Relaxed surfaces of ReGaGe (P4/nmm)

Miller indices refer to the conventional cell with roughly a = 3.3 Å, c = 8.2 Å. A slab's termination, or an adsorbate's site, needn't be the most stable one. Unless it was free, the lattice is the bulk crystal's, which may come from another functional.

A (001) slab (4 Ga, 4 Ge and 4 Re atoms), relaxed in r2SCAN:
12
Lattice="3.2622 0 0 0 3.2622 0 0 0 29.2974" pbc="T T F"
Ge 0.816 0.816 7.292
Re 2.447 2.447 8.538
Ga 0.816 0.816 9.916
Ga 2.447 2.447 11.227
Re 0.816 0.816 12.682
Ge 2.447 2.447 13.895
Ge 0.816 0.816 15.402
Re 2.447 2.447 16.616
Ga 0.816 0.816 18.07
Ga 2.447 2.447 19.381
Re 0.816 0.816 20.759
Ge 2.447 2.447 22.006

A (110) slab (10 Ga, 10 Ge and 10 Re atoms), relaxed in r2SCAN:
30
Lattice="4.6135 0 0 0 8.1398 0 0 0 23.747" pbc="T T F"
Ge 0 0.822 7.174
Ga 0 3.447 7.227
Ga 2.307 4.693 7.227
Ge 2.307 7.318 7.174
Re 2.307 1.961 7.398
Re 0 6.179 7.398
Ge 2.307 0.718 9.55
Ge 0 7.422 9.55
Re 0 1.955 9.596
Ga 2.307 3.404 9.569
Ga 0 4.736 9.569
Re 2.307 6.185 9.596
Ge 0 0.739 11.873
Re 2.307 1.962 11.873
Ga 0 3.423 11.873
Ga 2.307 4.717 11.873
Re 0 6.178 11.873
Ge 2.307 7.401 11.873
Ge 2.307 0.718 14.197
Re 0 1.955 14.151
Ga 2.307 3.404 14.178
Ga 0 4.736 14.178
Re 2.307 6.185 14.151
Ge 0 7.422 14.197
Re 2.307 1.961 16.349
Re 0 6.179 16.349
Ga 0 3.447 16.52
Ga 2.307 4.693 16.52
Ge 0 0.822 16.573
Ge 2.307 7.318 16.573

A (101) slab (10 Ga, 10 Ge and 10 Re atoms), relaxed in r2SCAN:
30
Lattice="3.2622 0 0 0 8.7691 0 0 0 28.7052" pbc="T T F"
Ge 0.816 6.498 7.326
Ga 2.447 2.091 7.447
Re 0.816 0.232 8.36
Re 2.447 4.805 8.408
Ga 0.816 2.892 9.267
Ge 2.447 7.307 9.277
Ga 2.447 1.044 10.299
Ge 0.816 5.351 10.298
Re 0.816 7.851 11.31
Re 2.447 3.6 11.378
Ga 0.816 1.644 12.304
Ge 2.447 6.119 12.363
Ge 0.816 4.127 13.321
Ga 2.447 8.607 13.348
Re 0.816 6.648 14.322
Re 2.447 2.395 14.383
Ga 0.816 0.436 15.357
Ge 2.447 4.916 15.385
Ge 0.816 2.925 16.342
Ga 2.447 7.399 16.401
Re 0.816 5.443 17.327
Re 2.447 1.193 17.395
Ge 2.447 3.692 18.407
Ga 0.816 7.999 18.406
Ge 0.816 1.736 19.428
Ga 2.447 6.152 19.438
Re 2.447 0.042 20.345
Re 0.816 4.238 20.297
Ga 0.816 6.952 21.259
Ge 2.447 2.545 21.379

A (111) slab (10 Ga, 10 Ge and 10 Re atoms), relaxed in r2SCAN:
30
Lattice="4.6135 0 0 2.3067 8.4603 0 0 0 25.2072" pbc="T T F"
Ge 4.614 0.166 7.129
Re 2.307 0.951 7.762
Ga 4.614 2.486 7.983
Ga 2.307 3.575 8.372
Re 4.614 4.95 8.904
Ge 2.307 6.119 8.98
Ge 4.614 7.527 9.343
Re 4.614 0.317 9.827
Ga 2.307 1.682 10.239
Ga 4.614 2.962 10.596
Re 2.307 4.367 11.018
Ge 4.614 5.547 11.317
Ge 2.307 6.956 11.631
Re 4.614 8.139 11.995
Ga 4.614 1.075 12.417
Ga 2.307 2.354 12.79
Re 4.613 3.75 13.213
Ge 2.307 4.933 13.576
Ge 4.613 6.342 13.89
Re 2.307 7.522 14.189
Ga 2.306 0.467 14.611
Ga 4.613 1.747 14.968
Re 2.306 3.112 15.38
Ge 4.613 4.362 15.864
Ge 2.306 5.77 16.227
Re 4.613 6.939 16.303
Ga 2.306 8.314 16.835
Ga 2.307 0.943 17.225
Re 4.613 2.477 17.446
Ge 2.306 3.263 18.078

A (001) slab (4 Ga, 4 Ge and 4 Re atoms), relaxed in RPBE:
12
Lattice="3.3052 0 0 0 3.3052 0 0 0 29.5663" pbc="T T F"
Ge 0.826 0.826 7.27
Re 2.479 2.479 8.569
Ga 0.826 0.826 9.953
Ga 2.479 2.479 11.305
Re 0.826 0.826 12.782
Ge 2.479 2.479 14.018
Ge 0.826 0.826 15.549
Re 2.479 2.479 16.784
Ga 0.826 0.826 18.262
Ga 2.479 2.479 19.613
Re 0.826 0.826 20.998
Ge 2.479 2.479 22.297

A (001) slab with H added as an adsorbate (16 Ga, 16 Ge, 1 H and 16 Re atoms), relaxed in RPBE with the first 24 atoms held:
49
Lattice="6.6103 0 0 0 6.6103 0 0 0 29.5663" pbc="T T F"
Ge 0.826 0.826 6.02
Ge 4.131 0.826 6.02
Ge 0.826 4.131 6.02
Ge 4.131 4.131 6.02
Re 2.479 2.479 7.319
Re 5.784 2.479 7.319
Re 2.479 5.784 7.319
Re 5.784 5.784 7.319
Ga 0.826 0.826 8.703
Ga 4.131 0.826 8.703
Ga 0.826 4.131 8.703
Ga 4.131 4.131 8.703
Ga 2.479 2.479 10.055
Ga 5.784 2.479 10.055
Ga 2.479 5.784 10.055
Ga 5.784 5.784 10.055
Re 0.826 0.826 11.532
Re 4.131 0.826 11.532
Re 0.826 4.131 11.532
Re 4.131 4.131 11.532
Ge 2.479 2.479 12.768
Ge 5.784 2.479 12.768
Ge 2.479 5.784 12.768
Ge 5.784 5.784 12.768
Ge 0.826 0.826 14.298
Ge 4.131 0.826 14.298
Ge 0.826 4.131 14.298
Ge 4.131 4.131 14.298
Re 2.479 2.479 15.523
Re 5.784 2.479 15.537
Re 2.479 5.784 15.537
Re 5.784 5.784 15.543
Ga 0.825 0.825 17.011
Ga 4.133 0.825 17.011
Ga 0.825 4.133 17.011
Ga 4.133 4.133 17.011
Ga 2.479 2.479 18.325
Ga 5.784 2.479 18.372
Ga 2.479 5.784 18.372
Ga 5.784 5.784 18.384
Re 0.841 0.841 19.763
Re 4.116 0.841 19.763
Re 0.841 4.116 19.763
Re 4.116 4.116 19.763
Ge 2.479 2.479 21.049
Ge 5.784 2.479 21.058
Ge 2.479 5.784 21.058
Ge 5.784 5.784 21.068
H 2.479 2.479 22.606

A (001) slab with H added as an adsorbate (16 Ga, 16 Ge, 1 H and 16 Re atoms), relaxed in RPBE with the first 24 atoms held:
49
Lattice="6.6103 0 0 0 6.6103 0 0 0 29.5663" pbc="T T F"
Ge 0.826 0.826 6.02
Ge 4.131 0.826 6.02
Ge 0.826 4.131 6.02
Ge 4.131 4.131 6.02
Re 2.479 2.479 7.319
Re 5.784 2.479 7.319
Re 2.479 5.784 7.319
Re 5.784 5.784 7.319
Ga 0.826 0.826 8.703
Ga 4.131 0.826 8.703
Ga 0.826 4.131 8.703
Ga 4.131 4.131 8.703
Ga 2.479 2.479 10.055
Ga 5.784 2.479 10.055
Ga 2.479 5.784 10.055
Ga 5.784 5.784 10.055
Re 0.826 0.826 11.532
Re 4.131 0.826 11.532
Re 0.826 4.131 11.532
Re 4.131 4.131 11.532
Ge 2.479 2.479 12.768
Ge 5.784 2.479 12.768
Ge 2.479 5.784 12.768
Ge 5.784 5.784 12.768
Ge 0.826 0.826 14.297
Ge 4.131 0.826 14.295
Ge 0.826 4.131 14.295
Ge 4.131 4.131 14.297
Re 2.478 2.478 15.526
Re 5.785 2.478 15.526
Re 2.478 5.785 15.526
Re 5.785 5.785 15.526
Ga 0.826 0.826 17.011
Ga 4.131 0.826 17.011
Ga 0.826 4.131 17.011
Ga 4.131 4.131 17.013
Ga 2.464 2.464 18.37
Ga 5.799 2.464 18.37
Ga 2.464 5.799 18.37
Ga 5.799 5.799 18.37
Re 4.131 4.131 19.656
Re 0.826 0.826 19.796
Re 4.131 0.826 19.851
Re 0.826 4.131 19.851
Ge 2.502 2.502 21.065
Ge 5.761 2.502 21.065
Ge 2.502 5.761 21.065
Ge 5.761 5.761 21.065
H 0.826 0.826 21.507
